Relaxed point defects in WMoO6 (Amm2)

Each is one defect in a periodic cell, named by the atoms that it adds and removes. Nearby atoms may have rearranged, and its site needn't be the most stable one. Unless it was free, the lattice is the bulk crystal's, which may come from another functional.

Bi in place of one Mo atom (BiMo7O48W8, charge -1), loosely relaxed in r2SCAN:
64
Lattice="-7.3635 5.5122 -5.5589 -7.3635 5.5122 5.5589 7.3635 5.5122 -5.5589" pbc="T T T"
O 0.192 9.604 -9.494
O -1.872 8.443 -8.118
O 1.768 8.046 -7.767
Mo -3.658 8.294 -7.576
Mo -3.711 13.77 -7.573
O -0.282 6.825 -6.709
O 0.001 9.675 -6.72
O -3.406 6.94 -6.489
O 3.874 6.979 -6.516
O -3.718 9.633 -6.495
O -3.646 12.464 -6.453
W -0.01 11.021 -5.576
O 5.505 5.235 -5.253
O 1.859 5.797 -5.24
O -1.855 10.976 -5.201
O -5.513 11.073 -5.206
O -5.66 6.036 -5.1
Bi -3.689 5.509 -4.812
Mo 3.679 5.514 -4.843
Mo -3.685 11.018 -4.754
O 0.297 4.102 -3.919
O -7.676 6.935 -3.924
O -0.208 6.932 -3.935
O -7.336 9.612 -3.945
O 0.034 9.628 -3.943
O -7.394 12.419 -3.942
O 3.492 4.171 -3.747
O 3.88 6.823 -3.713
O -3.728 9.668 -3.699
O -3.642 12.333 -3.657
O -4.119 3.941 -3.62
O -3.236 7.026 -3.565
W -7.384 8.262 -2.798
W -0.032 8.273 -2.796
W -7.336 13.773 -2.797
O -1.831 2.97 -2.564
O -5.535 8.043 -2.562
O 1.868 8.082 -2.556
O 1.861 2.583 -2.285
O -9.227 8.454 -2.28
O -1.771 8.495 -2.209
Mo -3.674 2.847 -2.047
Mo -3.697 8.184 -2.041
O -0.237 1.341 -1.207
O -7.417 6.864 -1.156
O -0.013 6.86 -1.16
O -7.114 9.678 -1.198
O 0.042 4.153 -1.148
O 0.288 9.708 -1.147
O -11.339 9.647 -0.973
O -3.882 9.594 -0.993
O -3.697 4.134 -0.901
O -3.669 6.935 -0.852
W 0.003 5.514 -0.015
W -7.351 10.996 -0.036
O -5.518 5.548 0.344
O -1.851 5.477 0.35
O -9.082 10.509 0.422
Mo -3.686 5.508 0.79
O -7.389 6.932 1.606
O -3.713 4.149 1.854
O -3.66 6.831 1.896
W -7.348 8.276 2.758
W -7.38 5.537 5.521

Bi in place of one Mo atom (BiMo7O48W8, charge +1, atomic moments summing to 1.7 μB), loosely relaxed in r2SCAN:
64
Lattice="-7.3635 5.5122 -5.5589 -7.3635 5.5122 5.5589 7.3635 5.5122 -5.5589" pbc="T T T"
O -0.084 9.61 -9.527
O 1.99 8.392 -8.286
O -1.856 8.179 -7.964
Mo -3.686 13.687 -7.69
Mo -3.724 8.18 -7.517
Mo 3.645 8.236 -7.475
O 0.224 6.882 -6.794
O 0.059 9.652 -6.755
O -3.733 9.646 -6.633
O -3.683 12.732 -6.264
O -3.66 7.012 -6.213
O 3.689 7.07 -6.224
W -0.01 11.01 -5.611
O -5.506 11.035 -5.315
O -1.897 10.964 -5.288
O -5.815 5.909 -5.153
O 1.858 5.692 -4.899
Mo -3.697 10.918 -4.756
Mo 3.641 5.393 -4.654
O 0.072 4.086 -3.957
O -0.271 6.967 -3.998
O 0.006 9.64 -3.955
O -7.351 12.427 -3.971
O -7.719 6.969 -3.95
O -3.733 9.436 -3.876
O -7.299 9.621 -3.94
O 3.579 3.907 -3.771
O -3.698 12.05 -3.471
O 3.956 6.6 -3.408
O -2.925 6.351 -3.123
W -7.35 8.255 -2.815
W -0.028 8.268 -2.834
W -7.383 13.777 -2.832
O -2.065 2.928 -2.738
O -5.431 7.952 -2.644
O 1.816 7.983 -2.631
O -2.163 5.601 -2.52
O 1.773 2.581 -2.352
O -9.208 8.461 -2.289
O -1.921 8.479 -2.313
Mo -3.748 8.411 -1.891
O -11.444 9.81 -1.499
O -0.397 1.373 -1.262
O -0.085 4.139 -1.183
O -7.403 6.852 -1.193
O -0.074 6.854 -1.19
O -6.98 9.654 -1.215
O 0.162 9.696 -1.211
O -3.75 4.238 -1.067
O -4.051 9.862 -1.033
O -3.693 7.222 -0.642
W -7.293 11.013 -0.113
W -0.141 11.054 -0.111
W -0.012 5.504 -0.044
O -9.062 10.827 -0.005
O -1.992 10.748 0.246
O -5.534 5.575 0.33
O -1.871 5.51 0.356
Bi -11.214 10.584 0.419
Mo -3.699 5.431 0.794
O -3.714 3.892 1.56
O -7.462 6.919 1.58
O -3.7 6.535 2.124
W -7.423 8.25 2.734

Bi in place of one Mo atom (BiMo7O48W8, atomic moments summing to 0.8 μB), loosely relaxed in r2SCAN:
64
Lattice="-7.3635 5.5122 -5.5589 -7.3635 5.5122 5.5589 7.3635 5.5122 -5.5589" pbc="T T T"
O -0.096 9.603 -9.517
O 2.007 8.432 -8.297
O -1.825 8.144 -7.941
Mo -3.723 13.701 -7.658
Mo -3.715 8.175 -7.512
Mo 3.655 8.232 -7.478
O 0.298 6.904 -6.784
O 0.066 9.649 -6.751
O -3.705 9.636 -6.604
O -3.702 6.985 -6.264
O 3.658 7.027 -6.263
O -3.693 12.658 -6.279
W -0.008 11.004 -5.604
O -5.514 10.989 -5.3
O -1.883 10.965 -5.272
O -5.756 5.827 -5.09
Bi -3.738 5.034 -4.903
O 1.868 5.62 -4.911
Mo -3.699 10.915 -4.767
Mo 3.68 5.376 -4.685
O 0.013 4.089 -3.969
O -7.703 6.965 -3.956
O -0.248 6.957 -3.994
O -7.346 9.626 -3.951
O -7.329 12.418 -3.965
O -3.708 9.453 -3.853
O -0.005 9.63 -3.949
O 3.659 3.907 -3.77
O 3.947 6.616 -3.471
O -3.71 12.082 -3.505
O -3.336 6.625 -3.335
O -2.467 5.752 -2.786
W -7.388 8.264 -2.815
W -0.056 8.26 -2.822
W -7.374 13.766 -2.822
O -2.037 2.872 -2.7
O -5.487 8.021 -2.613
O 1.822 7.993 -2.624
O 1.782 2.641 -2.391
O -9.212 8.445 -2.273
O -1.873 8.464 -2.266
Mo -3.742 8.33 -1.925
O -11.391 9.761 -1.377
O -0.293 1.376 -1.242
O -0.1 4.138 -1.193
O -7.4 6.845 -1.184
O -0.04 6.852 -1.18
O -7.017 9.674 -1.216
O 0.216 9.693 -1.203
O -3.72 4.203 -1.028
O -3.985 9.794 -1.032
O -3.71 7.156 -0.663
W -7.283 11.034 -0.103
W -0.077 11.046 -0.088
W -0.021 5.495 -0.049
O -9.068 10.931 -0.039
O -1.948 10.775 0.224
O -5.531 5.545 0.342
O -1.868 5.526 0.365
Mo -3.694 5.434 0.794
O -3.7 3.92 1.609
O -7.435 6.91 1.585
O -3.701 6.569 2.102
W -7.416 8.254 2.731
